Relaxed surfaces of PrEuPd4 (F-43m)

Miller indices refer to the conventional cell with roughly a = 7.8 Å. A slab's termination, or an adsorbate's site, needn't be the most stable one. Unless it was free, the lattice is the bulk crystal's, which may come from another functional.

A (100) slab (6 Eu, 24 Pd and 6 Pr atoms, net moment 42.8 μB), relaxed in r2SCAN:
36
Lattice="7.7767 0 0 0 7.7767 0 0 0 27.2251" pbc="T T F"
Pr 0 0 8.199
Pd 7.042 2.76 8.833
Pd 0.735 5.017 8.833
Pd 5.024 0.734 8.856
Pd 2.752 7.043 8.856
Eu 2.457 2.453 9.043
Eu 5.319 5.324 9.043
Pd 4.909 2.896 10.675
Pd 2.867 4.881 10.675
Pd 6.846 0.976 10.853
Pd 0.931 6.801 10.853
Pr 3.888 0 11.529
Pr 0 3.888 11.549
Pd 2.944 2.878 12.579
Pd 4.832 4.899 12.579
Pd 1.013 0.937 12.729
Pd 6.764 6.839 12.729
Eu 5.807 1.944 13.613
Eu 1.97 5.833 13.613
Pd 1.013 2.951 14.496
Pd 6.764 4.826 14.496
Pd 2.944 1.01 14.646
Pd 4.832 6.766 14.646
Pr 0 0 15.676
Pr 3.888 3.888 15.696
Pd 6.846 2.912 16.372
Pd 0.931 4.864 16.372
Pd 4.909 0.992 16.55
Pd 2.867 6.784 16.55
Eu 2.457 1.436 18.182
Eu 5.319 6.341 18.182
Pd 7.042 1.129 18.392
Pd 5.024 3.154 18.369
Pd 2.752 4.623 18.369
Pd 0.735 6.648 18.392
Pr 0 3.888 19.026

A (100) slab with H added as an adsorbate (6 Eu, 1 H, 24 Pd and 6 Pr atoms, net moment 42.8 μB), relaxed in r2SCAN with the first 19 atoms held:
37
Lattice="7.7767 0 0 0 7.7767 0 0 0 27.2251" pbc="T T F"
Pr 0 0 6.949
Pd 5.024 0.734 7.606
Pd 7.042 2.76 7.583
Pd 0.735 5.017 7.583
Pd 2.752 7.043 7.606
Eu 2.457 2.453 7.793
Eu 5.319 5.324 7.793
Pd 4.909 2.896 9.425
Pd 2.867 4.881 9.425
Pd 6.846 0.976 9.603
Pd 0.931 6.801 9.603
Pr 3.888 0 10.279
Pr 0 3.888 10.299
Pd 2.944 2.878 11.329
Pd 4.832 4.899 11.329
Pd 1.013 0.937 11.479
Pd 6.764 6.839 11.479
Eu 5.807 1.944 12.363
Eu 1.97 5.833 12.363
Pd 6.81 4.785 13.221
Pd 1.045 2.924 13.278
Pd 4.803 6.797 13.345
Pd 2.948 1.021 13.357
Pr 4.133 4.144 14.546
Pr 7.495 7.513 14.526
Pd 6.879 2.847 15.149
Pd 0.974 4.835 15.156
Pd 4.853 0.996 15.302
Pd 2.842 6.833 15.284
Eu 2.055 1.818 16.296
Pd 4.915 3.087 17.148
Pd 6.933 1.111 17.206
Pd 2.766 4.683 17.152
Pd 0.841 6.746 17.2
Eu 4.686 6.91 17.596
Pr 7.465 4.155 17.653
H 7.6 7.672 18.281

A (100) slab (6 Eu, 24 Pd and 6 Pr atoms, net moment 42.6 μB), relaxed in r2SCAN with the first 19 atoms held:
36
Lattice="7.7767 0 0 0 7.7767 0 0 0 27.2251" pbc="T T F"
Pr 0 0 6.949
Pd 5.024 0.734 7.606
Pd 7.042 2.76 7.583
Pd 0.735 5.017 7.583
Pd 2.752 7.043 7.606
Eu 2.457 2.453 7.793
Eu 5.319 5.324 7.793
Pd 4.909 2.896 9.425
Pd 2.867 4.881 9.425
Pd 6.846 0.976 9.603
Pd 0.931 6.801 9.603
Pr 3.888 0 10.279
Pr 0 3.888 10.299
Pd 2.944 2.878 11.329
Pd 4.832 4.899 11.329
Pd 1.013 0.937 11.479
Pd 6.764 6.839 11.479
Eu 5.807 1.944 12.363
Eu 1.97 5.833 12.363
Pd 6.808 4.792 13.224
Pd 1.041 2.925 13.273
Pd 4.795 6.805 13.337
Pd 2.943 1.026 13.366
Pr 4.12 4.133 14.542
Pr 7.511 7.527 14.525
Pd 6.867 2.858 15.14
Pd 0.987 4.827 15.149
Pd 4.856 0.998 15.302
Pd 2.851 6.833 15.289
Eu 2.062 1.819 16.325
Pd 6.953 1.11 17.183
Pd 4.91 3.074 17.151
Pd 2.77 4.71 17.167
Pd 0.802 6.753 17.16
Eu 4.71 6.939 17.612
Pr 7.465 4.186 17.659

A (100) slab with O added as an adsorbate (6 Eu, 1 O, 24 Pd and 6 Pr atoms, net moment 42.2 μB), relaxed in r2SCAN with the first 19 atoms held:
37
Lattice="7.7767 0 0 0 7.7767 0 0 0 27.2251" pbc="T T F"
Pr 0 0 6.949
Pd 5.024 0.734 7.606
Pd 7.042 2.76 7.583
Pd 0.735 5.017 7.583
Pd 2.752 7.043 7.606
Eu 2.457 2.453 7.793
Eu 5.319 5.324 7.793
Pd 4.909 2.896 9.425
Pd 2.867 4.881 9.425
Pd 6.846 0.976 9.603
Pd 0.931 6.801 9.603
Pr 3.888 0 10.279
Pr 0 3.888 10.299
Pd 2.944 2.878 11.329
Pd 4.832 4.899 11.329
Pd 1.013 0.937 11.479
Pd 6.764 6.839 11.479
Eu 5.807 1.944 12.363
Eu 1.97 5.833 12.363
Pd 6.793 4.791 13.236
Pd 1.036 2.934 13.286
Pd 4.782 6.789 13.311
Pd 2.943 1.035 13.357
Pr 7.512 7.51 14.517
Pr 4.125 4.136 14.551
Pd 6.844 2.864 15.162
Pd 0.966 4.845 15.175
Pd 4.869 0.964 15.252
Pd 2.851 6.841 15.259
Eu 2.006 1.883 16.275
Pd 4.802 2.916 17.139
Pd 2.797 4.713 17.142
Pd 0.958 6.869 17.148
Pd 6.949 1.106 17.156
Pr 7.31 4.32 17.745
Eu 4.548 7.095 17.799
O 6.534 6.283 18.172

A (100) slab with O added as an adsorbate (6 Eu, 1 O, 24 Pd and 6 Pr atoms, net moment 42.2 μB), relaxed in r2SCAN with the first 19 atoms held:
37
Lattice="7.7767 0 0 0 7.7767 0 0 0 27.2251" pbc="T T F"
Pr 0 0 6.949
Pd 5.024 0.734 7.606
Pd 7.042 2.76 7.583
Pd 0.735 5.017 7.583
Pd 2.752 7.043 7.606
Eu 2.457 2.453 7.793
Eu 5.319 5.324 7.793
Pd 4.909 2.896 9.425
Pd 2.867 4.881 9.425
Pd 6.846 0.976 9.603
Pd 0.931 6.801 9.603
Pr 3.888 0 10.279
Pr 0 3.888 10.299
Pd 2.944 2.878 11.329
Pd 4.832 4.899 11.329
Pd 1.013 0.937 11.479
Pd 6.764 6.839 11.479
Eu 5.807 1.944 12.363
Eu 1.97 5.833 12.363
Pd 0.98 2.98 13.238
Pd 2.984 0.982 13.302
Pd 6.744 4.843 13.304
Pd 4.836 6.744 13.363
Pr 0.259 0.255 14.505
Pr 3.659 3.657 14.526
Pd 4.895 0.974 15.232
Pd 6.837 2.906 15.189
Pd 0.964 4.891 15.172
Pd 2.893 6.836 15.25
Eu 5.8 5.881 16.26
Pd 6.766 0.885 17.146
Pd 5.001 3.074 17.134
Pd 3.017 4.922 17.127
Pd 0.824 6.682 17.154
Pr 0.524 3.394 17.81
Eu 3.307 0.615 17.881
O 1.876 2.002 18.62

A (100) slab with H added as an adsorbate (4 Eu, 1 H, 16 Pd and 4 Pr atoms, net moment 28.3 μB), relaxed in RPBE with the first 13 atoms held:
25
Lattice="7.9238 0 0 0 7.9238 0 0 0 23.4838" pbc="T T F"
Pr 0 0 7.024
Pd 5.135 0.712 7.648
Pd 7.212 2.789 7.648
Pd 0.712 5.135 7.648
Pd 2.789 7.212 7.648
Eu 2.472 2.472 7.934
Eu 5.452 5.452 7.934
Pd 5.023 2.901 9.426
Pd 2.901 5.023 9.426
Pd 6.946 0.978 9.729
Pd 0.978 6.946 9.729
Pr 3.962 0 10.492
Pr 0 3.962 10.492
Pd 2.98 3.014 11.28
Pd 4.945 4.925 11.274
Pd 1.068 1.063 11.545
Pd 6.865 6.857 11.551
Eu 6.446 1.479 13.041
Eu 1.502 6.424 13.011
Pd 3.261 1.175 13.328
Pd 4.675 6.749 13.331
Pd 1.171 3.219 13.363
Pd 6.748 4.693 13.368
Pr 3.971 3.954 13.975
H 7.785 3.764 14.439

A (100) slab (4 Eu, 16 Pd and 4 Pr atoms, net moment 28 μB), relaxed in RPBE with the first 13 atoms held:
24
Lattice="7.9238 0 0 0 7.9238 0 0 0 23.4838" pbc="T T F"
Pr 0 0 7.024
Pd 5.135 0.712 7.648
Pd 7.212 2.789 7.648
Pd 0.712 5.135 7.648
Pd 2.789 7.212 7.648
Eu 2.472 2.472 7.934
Eu 5.452 5.452 7.934
Pd 5.023 2.901 9.426
Pd 2.901 5.023 9.426
Pd 6.946 0.978 9.729
Pd 0.978 6.946 9.729
Pr 3.962 0 10.492
Pr 0 3.962 10.492
Pd 2.98 2.986 11.259
Pd 4.938 4.939 11.259
Pd 1.052 1.055 11.568
Pd 6.865 6.865 11.561
Eu 6.443 1.469 13.081
Eu 1.487 6.434 13.065
Pd 3.246 1.17 13.341
Pd 1.165 3.235 13.349
Pd 6.754 4.68 13.344
Pd 4.681 6.756 13.341
Pr 3.966 3.957 13.947

A (100) slab with CO added as an adsorbate (1 C, 6 Eu, 1 O, 24 Pd and 6 Pr atoms, net moment 42.7 μB), relaxed in r2SCAN with the first 19 atoms held:
38
Lattice="7.7767 0 0 0 7.7767 0 0 0 27.2251" pbc="T T F"
Pr 0 0 6.949
Pd 5.024 0.734 7.606
Pd 7.042 2.76 7.583
Pd 0.735 5.017 7.583
Pd 2.752 7.043 7.606
Eu 2.457 2.453 7.793
Eu 5.319 5.324 7.793
Pd 4.909 2.896 9.425
Pd 2.867 4.881 9.425
Pd 6.846 0.976 9.603
Pd 0.931 6.801 9.603
Pr 3.888 0 10.279
Pr 0 3.888 10.299
Pd 2.944 2.878 11.329
Pd 4.832 4.899 11.329
Pd 1.013 0.937 11.479
Pd 6.764 6.839 11.479
Eu 5.807 1.944 12.363
Eu 1.97 5.833 12.363
Pd 6.8 4.786 13.241
Pd 1.044 2.94 13.301
Pd 4.789 6.816 13.297
Pd 2.948 1.048 13.364
Pr 7.489 7.503 14.492
Pr 4.16 4.153 14.567
Pd 6.883 2.819 15.198
Pd 0.931 4.844 15.219
Pd 2.851 6.838 15.229
Pd 4.843 0.955 15.305
Eu 1.992 1.914 16.254
Pd 6.844 1.025 17.233
Pd 4.842 2.969 17.174
Pd 2.791 4.685 17.169
Pd 1.016 6.822 17.186
Pr 7.242 4.298 17.715
Eu 4.328 7.066 17.844
C 7.183 7.161 18.25
O 6.485 6.405 18.979

A (100) slab (3 Eu, 12 Pd and 3 Pr atoms, net moment 21.6 μB), relaxed in r2SCAN with the first 6 atoms held:
18
Lattice="5.499 0 0 0 5.499 0 0 0 26.252" pbc="T T F"
Eu 0 2.749 11.668
Pd 1.373 0 12.641
Pd 4.126 0 12.641
Pr 2.749 2.749 13.613
Pd 0 1.373 14.584
Pd 0 4.126 14.584
Eu 2.749 0 7.708
Pd 1.337 2.749 8.786
Pd 4.162 2.749 8.786
Pr 0 0 9.862
Pd 2.749 1.368 10.659
Pd 2.749 4.131 10.659
Eu 2.749 0 15.59
Pd 1.376 2.749 16.464
Pd 4.122 2.749 16.464
Pr 0 0 17.672
Pd 2.749 1.337 18.293
Pd 2.749 4.162 18.293

A (111) slab (6 Eu, 24 Pd and 6 Pr atoms, net moment 43.5 μB), relaxed in r2SCAN with the first 14 atoms held:
36
Lattice="5.499 0 0 0 9.5245 0 0 0 29.0296" pbc="T T F"
Pd 2.749 1.587 12.27
Pd 0 6.35 12.27
Pr 0 3.175 12.833
Pr 2.749 7.937 12.833
Pd 1.373 0.793 14.517
Pd 4.126 0.793 14.517
Pd 2.749 3.176 14.517
Pd 1.376 5.555 14.517
Pd 4.123 5.555 14.517
Pd 0 7.939 14.517
Eu 0 3.175 16.2
Eu 2.749 7.937 16.2
Pd 0 0 16.76
Pd 2.749 4.762 16.76
Pd 0 3.148 7.848
Pr 2.749 4.475 8.385
Pr 0 0.28 8.457
Pd 0 4.787 10.041
Pd 1.387 7.172 10.023
Pd 4.112 7.172 10.023
Pd 2.749 9.521 10
Pd 1.378 2.387 10.091
Pd 4.121 2.387 10.091
Eu 2.749 4.817 11.714
Eu 0 9.476 11.739
Pr 0 6.378 17.35
Pr 2.749 1.557 17.383
Pd 0 1.574 18.988
Pd 1.371 3.974 18.952
Pd 4.128 3.974 18.952
Pd 2.749 6.369 18.979
Pd 1.386 8.709 18.983
Pd 4.113 8.709 18.983
Eu 0 6.157 20.759
Eu 2.749 1.87 20.851
Pd 0 3.202 21.172

A (331) slab (6 Eu, 24 Pd and 6 Pr atoms, net moment 43.3 μB), relaxed in r2SCAN with the first 14 atoms held:
36
Lattice="5.499 0 0 2.7495 11.9847 0 0 0 26.0427" pbc="T T F"
Pd 5.499 3.786 11.126
Pr 5.499 8.831 11.348
Pd 2.749 0.001 12.016
Pd 4.126 5.991 12.017
Pd 6.872 5.991 12.017
Eu 2.749 3.154 12.686
Pd 2.749 8.201 12.91
Pr 5.499 1.262 13.132
Pd 5.499 4.416 13.8
Pd 4.123 10.407 13.802
Pd 6.875 10.407 13.802
Eu 5.499 7.569 14.47
Pd 2.749 0.632 14.695
Pr 2.749 5.677 14.916
Pr 5.499 0.335 8.023
Pd 5.499 3.373 8.503
Eu 5.499 6.53 8.734
Pd 4.106 9.303 8.741
Pd 6.891 9.303 8.741
Pd 5.499 11.507 9.261
Pr 2.749 4.195 9.47
Pd 2.749 7.378 10.114
Pd 1.376 1.609 10.27
Pd 4.123 1.609 10.27
Eu 2.749 10.726 10.982
Pd 2.749 8.872 15.516
Pd 1.387 2.861 15.561
Pd 4.112 2.861 15.561
Pd 5.499 5.045 16.462
Eu 5.499 0.39 16.703
Pr 5.499 10.045 16.798
Pd 4.121 7.233 17.194
Pd 6.877 7.233 17.194
Pd 2.749 1.131 17.314
Eu 2.749 4.218 18.014
Pd 2.749 9.597 18.015

A (311) slab (5 Eu, 20 Pd and 5 Pr atoms, net moment 36.3 μB), relaxed in r2SCAN with the first 11 atoms held:
30
Lattice="5.499 0 0 -2.7495 9.119 0 0 0 26.4042" pbc="T T F"
Pd 2.749 5.805 11.59
Pr 2.749 0.829 12.47
Pd 1.373 3.73 12.764
Pd 4.126 3.73 12.764
Pd 2.749 8.289 12.761
Eu 0 6.632 13.056
Pd 0 1.66 13.935
Pr 2.749 5.803 14.814
Pd 0 4.144 15.106
Pd -1.373 8.704 15.108
Pd 1.373 8.704 15.108
Eu 2.749 5.379 7.58
Pr 2.749 9.08 7.973
Pd 0 7.302 8.126
Pd 1.328 2.866 8.221
Pd 4.171 2.866 8.221
Pd 2.749 0.786 9.258
Pr 0 5.052 10.022
Pd -1.391 7.875 10.422
Pd 1.391 7.875 10.422
Pd 2.749 3.318 10.452
Eu 0 1.736 10.772
Eu 2.749 2.44 15.379
Pd 0 6.656 16.248
Pr 0 1.831 17.272
Pd 1.404 4.61 17.339
Pd 4.095 4.61 17.339
Pd 0 9.115 17.415
Eu 2.749 7.302 17.977
Pd 2.749 2.48 18.319

A (110) slab (4 Eu, 16 Pd and 4 Pr atoms, net moment 28.6 μB), relaxed in r2SCAN:
24
Lattice="5.499 0 0 0 7.7767 0 0 0 26.5607" pbc="T T F"
Pd 0 3.182 8.103
Eu 0 6.144 8.661
Pr 2.749 3.72 9.193
Pd 1.384 0.983 9.341
Pd 4.115 0.983 9.341
Pd 2.749 6.621 10.329
Pd 0 2.867 10.709
Pr 0 7.681 11.842
Pd 1.377 4.824 11.895
Pd 4.122 4.824 11.895
Eu 2.749 1.895 11.991
Pd 2.749 6.823 13.15
Pd 0 2.935 13.41
Eu 0 5.783 14.57
Pd 1.372 0.936 14.666
Pd 4.127 0.936 14.666
Pr 2.749 3.792 14.719
Pd 2.749 6.755 15.852
Pd 0 2.733 16.232
Pd 1.365 4.871 17.22
Pd 4.134 4.871 17.22
Pr 0 7.608 17.367
Eu 2.749 2.256 17.9
Pd 2.749 7.07 18.458

A (210) slab (6 Eu, 24 Pd and 6 Pr atoms, net moment 43 μB), relaxed in r2SCAN with the first 14 atoms held:
36
Lattice="7.7767 0 0 -3.8884 8.6946 0 0 0 25.9918" pbc="T T F"
Pd 0.971 3.044 11.258
Pd -0.971 7.392 11.256
Eu 1.944 6.086 11.691
Pd 4.859 0.434 12.125
Pd -0.971 4.781 12.126
Pr 3.888 3.478 12.561
Pd -0.971 2.175 12.995
Pd 4.859 6.521 12.997
Eu 1.944 0.869 13.43
Pd 0.971 3.912 13.864
Pd 2.917 8.259 13.865
Pr 0 6.956 14.3
Pd 4.859 1.305 14.736
Pd 2.917 5.653 14.734
Pd 5.101 5.06 7.943
Eu -1.945 8.028 8.13
Pd 0.735 2.086 8.798
Eu 5.265 2.211 8.797
Pd 3.003 6.68 8.833
Pr -0.053 5.035 9.173
Pd 0.896 8.114 9.526
Pd 2.887 3.98 9.558
Pd 2.874 1.293 10.387
Pd 4.856 5.657 10.473
Pr 7.639 0.124 10.833
Eu -1.913 4.303 15.08
Pd 2.907 3.028 15.566
Pd -3.183 7.451 15.812
Pr 0.153 1.815 16.21
Pd 2.836 0.394 16.323
Pd 1.04 4.886 16.505
Pd -1.053 6.476 17.055
Pd 4.871 2.144 17.241
Eu 1.612 7.954 17.269
Pr 3.775 4.931 17.593
Pd -1.074 3.932 17.883

A (211) slab (7 Eu, 28 Pd and 7 Pr atoms, net moment 50.7 μB), relaxed in r2SCAN with the first 18 atoms held:
42
Lattice="5.499 0 0 0 13.4696 0 0 0 25.8806" pbc="T T F"
Pd 2.749 0.563 10.956
Eu 2.749 5.612 10.956
Pd 0 7.295 10.955
Pr 2.749 8.98 10.956
Pd 1.373 11.785 11.751
Pd 4.126 11.785 11.751
Eu 0 1.122 12.544
Pd 2.749 2.806 12.542
Pr 0 4.49 12.544
Pd 0 9.543 12.544
Pd 1.376 7.295 13.338
Pd 4.123 7.295 13.338
Pr 2.749 0 14.131
Pd 2.749 5.053 14.131
Eu 2.749 10.102 14.131
Pd 0 11.785 14.13
Pd 1.373 2.806 14.926
Pd 4.126 2.806 14.926
Eu 2.749 0.922 7.6
Pd 0 2.489 7.856
Pr 2.749 4.548 7.863
Pd 2.749 9.447 8.098
Pd 1.408 7.136 8.642
Pd 4.091 7.136 8.642
Eu 0 9.906 8.798
Pd 0 4.948 9.331
Pd 2.749 11.855 9.299
Pr 0 13.424 9.545
Pd 1.39 2.784 10.162
Pd 4.109 2.784 10.162
Eu 0 5.679 15.642
Pd 2.749 7.296 15.651
Pd 0 0.6 15.755
Pr 0 9.117 16.121
Pd 1.406 11.807 16.42
Pd 4.093 11.807 16.42
Pd 0 3 17.243
Pd 2.749 9.517 17.183
Pr 2.749 4.53 17.276
Eu 2.749 0.818 17.522
Pd 1.357 7.1 17.92
Pd 4.142 7.1 17.92
